Relaxed crystal structures

AgBi2 (I4/mcm), relaxed in r2SCAN+rVV10:
{"group": "I4/mcm", "cell": {"a": 7.336, "c": 5.816}, "sites": [["Ag", "4a", 0, 0, 0.25], ["Bi", "8h", 0.1533, 0.6533, 0]]}

K4AgSnBi2 (Pma2), relaxed in r2SCAN+rVV10:
{"group": "Pma2", "cell": {"a": 6.395, "b": 8.34, "c": 10.992}, "sites": [["Ag", "2a", 0, 0, 0], ["Sn", "2b", 0, 0.5, 0.5746], ["Bi", "2c", 0.25, 0.2712, -0.0006], ["Bi", "2c", 0.25, 0.7792, 0.4704], ["K", "2c", 0.25, 0.6619, 0.1578], ["K", "2c", 0.25, 0.6561, 0.8351], ["K", "2c", 0.25, 0.1715, 0.3234], ["K", "2c", 0.25, 0.1413, 0.6798]]}

Cs4AgSnBi2 (Pma2), relaxed in r2SCAN+rVV10:
{"group": "Pma2", "cell": {"a": 6.88, "b": 8.453, "c": 12.164}, "sites": [["Ag", "2a", 0, 0, 0], ["Sn", "2b", 0, 0.5, 0.5831], ["Bi", "2c", 0.25, 0.255, 0.0054], ["Bi", "2c", 0.25, 0.7463, 0.4735], ["Cs", "2c", 0.25, 0.6714, 0.1556], ["Cs", "2c", 0.25, 0.6597, 0.8378], ["Cs", "2c", 0.25, 0.1909, 0.3413], ["Cs", "2c", 0.25, 0.1257, 0.6884]]}

Rb4AgSnBi2 (Pma2), relaxed in r2SCAN+rVV10:
{"group": "Pma2", "cell": {"a": 6.683, "b": 8.364, "c": 11.555}, "sites": [["Ag", "2a", 0, 0, 0], ["Sn", "2b", 0, 0.5, 0.5816], ["Bi", "2c", 0.25, 0.2627, 0.0041], ["Bi", "2c", 0.25, 0.7607, 0.472], ["Rb", "2c", 0.25, 0.6698, 0.1557], ["Rb", "2c", 0.25, 0.6562, 0.8386], ["Rb", "2c", 0.25, 0.1838, 0.3355], ["Rb", "2c", 0.25, 0.1327, 0.686]]}

Rb4AgPbBi2 (Pma2), relaxed in r2SCAN+rVV10:
{"group": "Pma2", "cell": {"a": 6.718, "b": 8.489, "c": 11.467}, "sites": [["Ag", "2a", 0, 0, 0], ["Pb", "2b", 0, 0.5, 0.5802], ["Bi", "2c", 0.25, 0.2598, 0.0006], ["Bi", "2c", 0.25, 0.7703, 0.4715], ["Rb", "2c", 0.25, 0.6653, 0.1578], ["Rb", "2c", 0.25, 0.6606, 0.8394], ["Rb", "2c", 0.25, 0.1764, 0.3309], ["Rb", "2c", 0.25, 0.1296, 0.6814]]}

Rb4AgPbBi2 (Pma2), relaxed in PBEsol:
{"group": "Pma2", "cell": {"a": 6.67, "b": 8.487, "c": 11.509}, "sites": [["Ag", "2a", 0, 0, 0], ["Pb", "2b", 0, 0.5, 0.5796], ["Bi", "2c", 0.25, 0.259, 0.0016], ["Bi", "2c", 0.25, 0.7723, 0.4731], ["Rb", "2c", 0.25, 0.6684, 0.1603], ["Rb", "2c", 0.25, 0.659, 0.8405], ["Rb", "2c", 0.25, 0.1751, 0.3312], ["Rb", "2c", 0.25, 0.1311, 0.6823]]}

K4AgPbBi2 (Pma2), relaxed in r2SCAN+rVV10:
{"group": "Pma2", "cell": {"a": 6.474, "b": 8.408, "c": 10.936}, "sites": [["Ag", "2a", 0, 0, 0], ["Pb", "2b", 0, 0.5, 0.576], ["Bi", "2c", 0.25, 0.2687, -0.0022], ["Bi", "2c", 0.25, 0.7868, 0.4707], ["K", "2c", 0.25, 0.6603, 0.1608], ["K", "2c", 0.25, 0.6613, 0.8378], ["K", "2c", 0.25, 0.1695, 0.3229], ["K", "2c", 0.25, 0.1367, 0.6776]]}

K4AgPbBi2 (Pm), relaxed in r2SCAN+rVV10:
{"group": "Pm", "cell": {"a": 6.691, "b": 6.494, "c": 14.39, "beta": 110.28}, "sites": [["Ag", "2c", 0, 0.2392, 0], ["Pb", "2c", 0.1702, 0.2523, 0.494], ["Bi", "1a", 0.3073, 0, 0.1386], ["Bi", "1a", 0.0323, 0, 0.6438], ["Bi", "1b", 0.722, 0.5, 0.8635], ["Bi", "1b", 0.7946, 0.5, 0.3482], ["K", "1a", 0.6282, 0, 0.7362], ["K", "1a", 0.4197, 0, 0.9182], ["K", "1a", 0.8827, 0, 0.2343], ["K", "1a", 0.5864, 0, 0.4074], ["K", "1b", 0.2231, 0.5, 0.2474], ["K", "1b", 0.536, 0.5, 0.0779], ["K", "1b", 0.1711, 0.5, 0.7599], ["K", "1b", 0.6939, 0.5, 0.5768]]}

Rb8Ag2PbBi5 (P1), relaxed in r2SCAN+rVV10:
{"group": "P1", "cell": {"a": 6.87, "b": 6.776, "c": 15.036, "alpha": 88.32, "beta": 110.98, "gamma": 89.88}, "sites": [["Ag", "1a", 0, 0.242, 0], ["Ag", "1a", 0.0001, 0.7885, -0.0004], ["Pb", "1a", 0.1711, 0.2601, 0.4859], ["Bi", "1a", 0.12, 0.7477, 0.4905], ["Bi", "1a", 0.2981, 0.0062, 0.1361], ["Bi", "1a", 0.0605, 0.0495, 0.6417], ["Bi", "1a", 0.7569, 0.5234, 0.8712], ["Bi", "1a", 0.7904, 0.4795, 0.3447], ["Rb", "1a", 0.6716, 0.0279, 0.7481], ["Rb", "1a", 0.4217, 0.027, 0.9181], ["Rb", "1a", 0.875, -0.0106, 0.2338], ["Rb", "1a", 0.5776, -0.004, 0.4079], ["Rb", "1a", 0.2134, 0.4997, 0.2418], ["Rb", "1a", 0.5199, 0.5108, 0.0719], ["Rb", "1a", 0.1947, 0.5432, 0.7512], ["Rb", "1a", 0.6873, 0.5167, 0.574]]}

Na4AgPbBi2 (Pm), relaxed in r2SCAN+rVV10:
{"group": "Pm", "cell": {"a": 6.115, "b": 6.108, "c": 13.028, "beta": 108.66}, "sites": [["Ag", "2c", 0, 0.2508, 0], ["Pb", "2c", 0.193, 0.2498, 0.4951], ["Bi", "1a", 0.3395, 0, 0.1491], ["Bi", "1a", 0.0313, 0, 0.6664], ["Bi", "1b", 0.6697, 0.5, 0.8471], ["Bi", "1b", 0.779, 0.5, 0.3343], ["Na", "1a", 0.5939, 0, 0.7287], ["Na", "1a", 0.4388, 0, 0.9272], ["Na", "1a", 0.9018, 0, 0.231], ["Na", "1a", 0.6163, 0, 0.4161], ["Na", "1b", 0.212, 0.5, 0.2369], ["Na", "1b", 0.5454, 0.5, 0.0722], ["Na", "1b", 0.1398, 0.5, 0.7874], ["Na", "1b", 0.7105, 0.5, 0.5753]]}
